Relaxed surfaces of TaVO5 (Pnma)

Miller indices refer to the conventional cell with roughly a = 11.9 Å, b = 5.5 Å, c = 6.9 Å. A slab's termination, or an adsorbate's site, needn't be the most stable one. Unless it was free, the lattice is the bulk crystal's, which may come from another functional.

A (100) slab (20 O, 4 Ta and 4 V atoms), relaxed in r2SCAN:
28
Lattice="5.55 0 0 0 6.974 0 0 0 27.8755" pbc="T T F"
O 1.388 0.071 7.598
V 1.388 6.62 9.11
O 2.833 5.679 9.465
O 5.492 5.679 9.465
O 1.388 1.091 10.145
Ta 4.163 4.798 10.542
O 2.821 3.426 10.849
O 5.504 3.426 10.849
Ta 1.388 2.4 11.518
O 4.163 5.786 12.105
O 2.779 1.226 12.567
O 5.546 1.226 12.567
V 4.163 0.381 12.99
O 1.388 3.515 13.234
O 4.163 0.028 14.641
V 1.388 3.868 14.886
O 0.004 4.713 15.308
O 2.771 4.713 15.308
O 1.388 2.299 15.77
Ta 4.163 5.887 16.357
O 0.046 6.913 17.027
O 2.729 6.913 17.027
Ta 1.388 1.311 17.333
O 4.163 4.578 17.731
O 0.058 2.192 18.41
O 2.717 2.192 18.41
V 4.163 3.133 18.766
O 4.163 3.558 20.278

A (011) slab (60 O, 12 Ta and 12 V atoms), relaxed in r2SCAN:
84
Lattice="8.9129 0 0 0 11.895 0 0 0 29.2962" pbc="T T F"
O 4.611 10.244 7.412
O 8.718 7.348 7.578
O 5.477 6.115 8.039
V 4.375 10.123 8.958
V 8.773 7.763 9.089
O 0.256 9.533 9.237
O 2.701 10.661 9.329
O 4.621 8.484 9.463
Ta 5.415 6.684 9.654
O 7.244 7.511 9.817
O 5.586 11.182 9.784
O 1.1 6.769 9.934
O 8.225 0.112 10.076
Ta 0.98 11.028 10.081
O 3.67 5.864 10.222
O 1.894 0.925 10.532
O 6.398 5.055 10.581
Ta 6.498 0.584 10.816
O 4.647 1.51 10.841
O 0.177 4.44 10.846
Ta 2.015 5.409 10.88
O 7.133 2.436 11.043
O 2.664 3.513 11.086
V 3.054 1.866 11.333
V 7.51 4.101 11.366
O 1.056 10.33 11.808
O 5.38 7.319 11.95
O 6.577 11.797 12.49
O 2.059 6.04 12.604
O 2.941 1.465 13.013
O 7.43 4.427 13.09
V 5.423 7.745 13.504
V 0.93 10.002 13.527
O 5.81 9.431 13.652
O 1.209 8.349 13.8
O 8.351 10.414 14.097
O 3.859 7.44 14.219
O 6.632 6.819 14.322
O 2.127 10.914 14.294
Ta 6.38 11.122 14.412
Ta 2.074 6.709 14.451
O 4.675 11.84 14.558
O 0.328 5.892 14.738
Ta 2.929 0.761 14.846
Ta 7.535 5.175 14.885
O 7.284 0.871 14.974
O 2.875 4.967 15.002
O 1.144 1.493 15.077
O 5.564 4.466 15.199
O 3.793 2.402 15.497
O 8.106 3.484 15.644
V 8.492 1.797 15.792
V 4.072 4.054 15.769
O 6.485 10.375 16.206
O 2.062 7.412 16.284
O 2.943 0.093 16.692
O 7.338 5.85 16.806
O 8.536 1.371 17.347
O 3.947 4.383 17.489
V 6.405 10.049 17.93
V 1.948 7.813 17.963
O 2.338 9.461 18.211
O 6.783 8.383 18.253
O 4.825 10.387 18.45
Ta 2.988 11.357 18.416
Ta 7.418 6.531 18.481
O 0.355 7.457 18.455
O 7.517 11.002 18.715
O 3.108 6.873 18.764
O 1.332 11.811 19.075
Ta 4.023 5.08 19.216
O 5.69 6.059 19.22
O 3.903 0.822 19.362
O 6.671 1.563 19.48
O 8.329 5.234 19.512
Ta 8.5 0.737 19.642
O 0.381 2.537 19.833
O 2.302 4.713 19.967
O 4.747 3.585 20.059
V 5.143 1.816 20.207
V 0.627 4.176 20.338
O 8.438 0.167 21.257
O 5.198 1.4 21.718
O 0.391 4.297 21.885
